Relaxed structures: P-3m1 Ag2BaS2(0001) on Pm-3m SrTiO3(110)

5 cells of Ag2BaS2(0001) on 4 of SrTiO3(110), with [1-100] along [001]; the film is strained by +3.5% and +1.4% in the plane and −2.1% along its normal. The learned potential PET-MAD placed the film on the substrate, for up to three pairs of terminations. DFT then relaxed up to 6 Å on each side of the interface, with the rest of the substrate held and the rest of the film rigid, and the same atoms of each slab alone.

The strained slab of P-3m1 Ag2BaS2(0001) alone (40 Ag, 20 Ba and 40 S atoms), relaxed in r2SCAN+rVV10:
100
Lattice="-7.804 0 0 -3.902 -11.0365 0 0 0 40.32" pbc="T T F"
Ag -9.224 -9.784 7.244
Ag -5.322 -7.577 7.244
Ag -9.224 -5.369 7.244
Ag -5.322 -3.162 7.244
Ag -1.42 -0.955 7.244
S -4.01 -9.782 7.682
S -7.912 -7.574 7.682
S -4.01 -5.367 7.682
S -7.912 -3.16 7.682
S -4.01 -0.952 7.682
Ba -6.609 -9.782 9.566
Ba -2.707 -7.575 9.566
Ba -6.609 -5.367 9.566
Ba -2.708 -3.16 9.566
Ba -6.609 -0.953 9.566
S -9.194 -9.783 11.363
S -5.292 -7.575 11.363
S -9.194 -5.368 11.363
S -5.292 -3.161 11.363
S -1.39 -0.953 11.363
Ag -3.985 -9.783 12.229
Ag -7.887 -7.576 12.229
Ag -3.985 -5.368 12.229
Ag -7.887 -3.161 12.229
Ag -3.985 -0.954 12.229
Ag -9.212 -9.783 13.992
Ag -5.31 -7.576 13.992
Ag -9.212 -5.369 13.992
Ag -5.31 -3.161 13.992
Ag -1.408 -0.954 13.992
S -4.005 -9.781 14.843
S -7.907 -7.574 14.843
S -4.005 -5.367 14.843
S -7.907 -3.159 14.843
S -4.005 -0.952 14.843
Ba -6.596 -9.782 16.637
Ba -2.694 -7.574 16.637
Ba -6.596 -5.367 16.637
Ba -2.694 -3.16 16.637
Ba -6.596 -0.952 16.637
S -9.188 -9.781 18.429
S -5.286 -7.574 18.429
S -9.188 -5.367 18.429
S -5.286 -3.159 18.429
S -1.384 -0.952 18.429
Ag -3.985 -9.783 19.28
Ag -7.887 -7.576 19.28
Ag -3.985 -5.368 19.28
Ag -7.887 -3.161 19.28
Ag -3.985 -0.954 19.28
Ag -9.212 -9.783 21.042
Ag -5.31 -7.576 21.042
Ag -9.212 -5.369 21.042
Ag -5.31 -3.161 21.042
Ag -1.408 -0.954 21.042
S -4.005 -9.781 21.893
S -7.907 -7.574 21.893
S -4.005 -5.367 21.893
S -7.907 -3.159 21.893
S -4.005 -0.952 21.893
Ba -6.596 -9.782 23.688
Ba -2.694 -7.574 23.688
Ba -6.596 -5.367 23.688
Ba -2.694 -3.16 23.688
Ba -6.596 -0.952 23.688
S -9.188 -9.781 25.48
S -5.286 -7.574 25.48
S -9.188 -5.367 25.48
S -5.286 -3.159 25.48
S -1.384 -0.952 25.48
Ag -3.985 -9.783 26.33
Ag -7.887 -7.576 26.33
Ag -3.985 -5.368 26.33
Ag -7.887 -3.161 26.33
Ag -3.985 -0.954 26.33
Ag -9.212 -9.783 28.092
Ag -5.31 -7.576 28.092
Ag -9.212 -5.369 28.092
Ag -5.31 -3.161 28.092
Ag -1.408 -0.954 28.092
S -3.993 -9.783 28.959
S -7.895 -7.576 28.959
S -3.993 -5.369 28.959
S -7.895 -3.161 28.959
S -3.993 -0.954 28.959
Ba -6.578 -9.783 30.756
Ba -10.48 -7.575 30.756
Ba -6.578 -5.368 30.756
Ba -2.676 -3.161 30.756
Ba -6.578 -0.953 30.756
S -9.177 -9.784 32.639
S -5.275 -7.576 32.639
S -9.177 -5.369 32.639
S -5.275 -3.162 32.639
S -1.373 -0.954 32.639
Ag -3.966 -9.783 33.076
Ag -7.868 -7.576 33.076
Ag -3.966 -5.369 33.076
Ag -7.868 -3.161 33.076
Ag -3.966 -0.954 33.076
